Relaxed structures: Pnma PtSi(100) on Fd-3m ZnRh2O4(111)

3 cells of PtSi(100) on 2 of ZnRh2O4(111), with [001] along [1-10]; the film is strained by +1.4% and −3.7% in the plane and +1.7% along its normal. The learned potential PET-MAD placed the film on the substrate, for up to three pairs of terminations. DFT then relaxed up to 6 Å on each side of the interface, with the rest of the substrate held and the rest of the film rigid, and the same atoms of each slab alone.

The interface (80 O, 30 Pt, 40 Rh, 30 Si and 20 Zn atoms), relaxed in r2SCAN+rVV10:
200
Lattice="-3.0072 5.2085 0 -9.0215 -5.2085 0 0 0 51.84" pbc="T T F"
Rh -3.06 5.176 6.656
Zn -8.978 -1.714 7.799
O -9.037 -3.63 7.916
O -10.666 -0.806 7.916
Zn -6.087 3.428 7.869
O -7.41 -0.807 8.041
O -4.621 -0.787 8.044
O -5.997 1.598 8.046
O -4.386 4.411 7.951
O -9.022 1.732 8.128
O -3.004 1.735 8.128
Rh -6.011 -1.728 9.117
Rh -10.523 0.867 9.122
Rh -7.507 0.865 9.119
Rh -4.516 0.862 9.127
Rh -1.513 0.866 9.139
Rh -3.011 3.463 9.136
O -3.01 5.205 10.244
O -7.411 -2.695 10.311
O -4.623 -2.669 10.322
O -6.012 -0.001 10.251
O -9.046 0.136 10.312
O -2.985 0.137 10.329
O -1.628 2.533 10.312
O -4.379 2.554 10.327
Zn -9.013 -1.734 10.992
Zn -6.02 3.466 10.989
Rh -9.018 1.737 11.583
Rh -3.01 1.734 11.593
Zn -6.014 0 12.205
Zn 0 0 12.205
O -7.402 -4.273 12.866
O -6.014 -1.87 12.866
O -7.634 0.935 12.866
O -4.395 0.935 12.866
O -1.62 0.935 12.866
O -3.007 3.338 12.866
O -9.021 -1.736 12.961
O -3.007 -1.736 12.961
Rh -7.518 -2.604 14.047
Rh -4.511 -2.604 14.047
Rh -9.021 0 14.047
Rh -3.007 0 14.047
Rh -4.511 2.604 14.047
Rh -1.504 2.604 14.047
O -6.014 -3.472 15.132
O -3.007 1.736 15.132
O -9.021 -3.338 15.227
O -10.409 -0.935 15.227
O -7.634 -0.935 15.227
O -4.395 -0.935 15.227
O -1.62 -0.935 15.227
O -6.014 1.87 15.227
Zn -6.014 0 15.888
Zn 0 0 15.888
Rh -9.021 -1.736 16.502
Rh -3.007 -1.736 16.502
Zn -6.014 -3.472 17.116
Zn -3.007 1.736 17.116
O -10.409 -2.537 17.777
O -7.634 -2.537 17.777
O -4.395 -2.537 17.777
O -9.021 -0.134 17.777
O -3.007 -0.134 17.777
O -4.627 2.671 17.777
O -6.014 0 17.872
O 0 0 17.872
Rh -9.021 -3.472 18.957
Rh -10.525 -0.868 18.957
Rh -7.518 -0.868 18.957
Rh -4.511 -0.868 18.957
Rh -1.504 -0.868 18.957
Rh -6.014 1.736 18.957
O -9.021 -1.736 20.043
O -3.007 -1.736 20.043
O -7.634 -4.407 20.138
O -6.014 -1.602 20.138
O -7.402 0.801 20.138
O -4.627 0.801 20.138
O -1.388 0.801 20.138
O -3.007 3.606 20.138
Zn -6.014 -3.472 20.799
Zn -3.007 1.736 20.799
Rh -6.014 0 21.413
Rh 0 0 21.413
Zn -9.021 -1.736 22.026
Zn -3.007 -1.736 22.026
O -9.021 -3.606 22.688
O -10.641 -0.801 22.688
O -7.402 -0.801 22.688
O -4.627 -0.801 22.688
O -1.388 -0.801 22.688
O -6.014 1.602 22.688
O -6.014 -3.472 22.782
O -3.007 1.736 22.782
Rh -7.518 -4.34 23.868
Rh -6.014 -1.736 23.868
Rh -7.518 0.868 23.868
Rh -4.511 0.868 23.868
Rh -1.504 0.868 23.868
Rh -3.007 3.472 23.868
O -7.402 -2.671 25.048
O -4.627 -2.671 25.048
O -6.014 0 24.954
O 0 0 24.954
O -9.021 0.134 25.048
O -3.007 0.134 25.048
O -4.395 2.537 25.048
O -1.62 2.537 25.048
Zn -9.017 -1.736 25.698
Zn -6.01 3.472 25.69
Rh -6.026 -3.462 26.331
Rh -2.991 1.729 26.299
Zn -12.006 0.005 26.945
Zn -6.015 0.028 26.943
O -1.602 0.924 27.539
O -7.425 -4.231 27.64
O -6.032 -1.874 27.623
O -4.352 0.915 27.573
O -7.621 0.997 27.587
O -2.979 3.328 27.553
O -8.955 -1.685 27.71
O -6.008 3.456 27.674
Rh -10.514 -2.598 28.749
Rh -4.468 2.584 28.742
Rh -4.471 -2.569 28.762
Rh -7.519 -2.533 28.823
Rh -8.998 0.031 28.781
Rh -2.952 0.012 28.757
O -7.419 -0.718 29.745
O -10.436 -0.913 29.777
O -2.965 1.742 29.757
O -5.951 -3.432 29.934
O -4.199 -0.941 30.049
O -5.984 1.965 30.025
O -4.691 4.177 30.038
O -9.215 -3.485 30.096
Zn -2.86 4.78 30.861
Zn -5.767 0.102 31.024
Si -5.924 3.413 31.01
Rh -7.779 -1.641 31.51
Si -5.955 -3.073 31.607
Si -9.633 -3.174 31.726
Pt -4.377 -1.757 32.896
Pt -4.83 2.251 32.949
Pt -7.661 -3.84 33.038
Pt -10.745 -1.463 33.008
Pt -1.297 -0.058 32.975
Pt -7.791 0.565 33.068
Si -2.662 1.729 33.658
Si -8.523 -1.614 33.789
Si -5.549 0.164 33.755
Si -5.605 3.648 34.689
Si -11.668 0.058 34.771
Si -8.7 1.906 34.752
Pt -4.826 -1.246 35.671
Pt -1.85 0.495 35.725
Pt -7.873 -2.986 35.753
Pt -10.537 -1.835 35.819
Pt -7.518 -0.105 35.795
Pt -4.525 1.633 35.773
Si -9.698 0.212 36.732
Si -6.701 1.962 36.714
Si -3.704 3.674 36.729
Si -9.697 -3.279 37.546
Si -6.69 -1.542 37.546
Si -3.683 0.194 37.546
Pt -7.502 -3.603 38.527
Pt -4.495 -1.867 38.527
Pt -1.488 -0.13 38.527
Pt -10.844 -1.286 38.598
Pt -7.837 0.45 38.598
Pt -4.829 2.186 38.598
Si -8.647 -1.609 39.579
Si -5.64 0.127 39.579
Si -2.633 1.864 39.579
Si -11.629 0.089 40.441
Si -8.621 1.825 40.441
Si -5.614 3.561 40.441
Pt -7.816 -3.039 41.332
Pt -4.809 -1.302 41.332
Pt -1.802 0.434 41.332
Pt -10.488 -1.887 41.424
Pt -7.481 -0.151 41.424
Pt -4.473 1.585 41.424
Si -9.682 0.189 42.509
Si -6.675 1.925 42.509
Si -3.668 3.662 42.509
Si -9.711 -3.247 43.311
Si -6.704 -1.511 43.311
Si -3.697 0.225 43.311
Pt -7.553 -3.516 44.191
Pt -4.546 -1.78 44.191
Pt -1.539 -0.044 44.191
Pt -10.837 -1.299 44.309
Pt -7.829 0.437 44.309
Pt -4.822 2.173 44.309
Si -8.651 -1.61 45.178
Si -5.643 0.126 45.178
Si -2.636 1.862 45.178

The strained slab of Pnma PtSi(100) alone (30 Pt and 30 Si atoms), relaxed in r2SCAN+rVV10:
60
Lattice="-3.0072 5.2085 0 -9.0215 -5.2085 0 0 0 26.88" pbc="T T F"
Si -9.69 -3.24 6.794
Si -6.683 -1.504 6.794
Si -3.675 0.232 6.794
Pt -7.498 -3.564 7.669
Pt -4.491 -1.828 7.669
Pt -1.484 -0.092 7.669
Pt -10.774 -1.362 7.855
Pt -7.767 0.374 7.855
Pt -4.76 2.11 7.855
Si -8.615 -1.629 8.687
Si -5.608 0.107 8.687
Si -2.601 1.843 8.687
Si -8.67 -5.006 9.463
Si -5.663 -3.27 9.463
Si -2.656 -1.534 9.463
Pt -7.864 -2.93 10.594
Pt -4.856 -1.194 10.594
Pt -1.849 0.542 10.594
Pt -10.531 -1.782 10.695
Pt -7.524 -0.046 10.695
Pt -4.517 1.69 10.695
Si -9.724 0.292 11.555
Si -6.716 2.028 11.555
Si -3.709 3.764 11.555
Si -9.694 -3.237 12.421
Si -6.686 -1.501 12.421
Si -3.679 0.235 12.421
Pt -7.498 -3.561 13.402
Pt -4.491 -1.825 13.402
Pt -1.484 -0.089 13.402
Pt -10.84 -1.245 13.472
Pt -7.833 0.491 13.472
Pt -4.826 2.227 13.472
Si -8.643 -1.567 14.454
Si -5.636 0.169 14.454
Si -2.629 1.905 14.454
Si -11.625 0.13 15.316
Si -8.618 1.866 15.316
Si -5.611 3.603 15.316
Pt -7.812 -2.998 16.206
Pt -4.805 -1.261 16.206
Pt -1.798 0.475 16.206
Pt -10.484 -1.846 16.298
Pt -7.477 -0.11 16.298
Pt -4.47 1.626 16.298
Si -9.679 0.23 17.384
Si -6.672 1.967 17.384
Si -3.664 3.703 17.384
Si -9.708 -3.206 18.186
Si -6.7 -1.47 18.186
Si -3.693 0.266 18.186
Pt -7.549 -3.475 19.065
Pt -4.542 -1.739 19.065
Pt -1.535 -0.003 19.065
Pt -10.833 -1.258 19.183
Pt -7.826 0.479 19.183
Pt -4.819 2.215 19.183
Si -8.647 -1.569 20.053
Si -5.64 0.168 20.053
Si -2.633 1.904 20.053
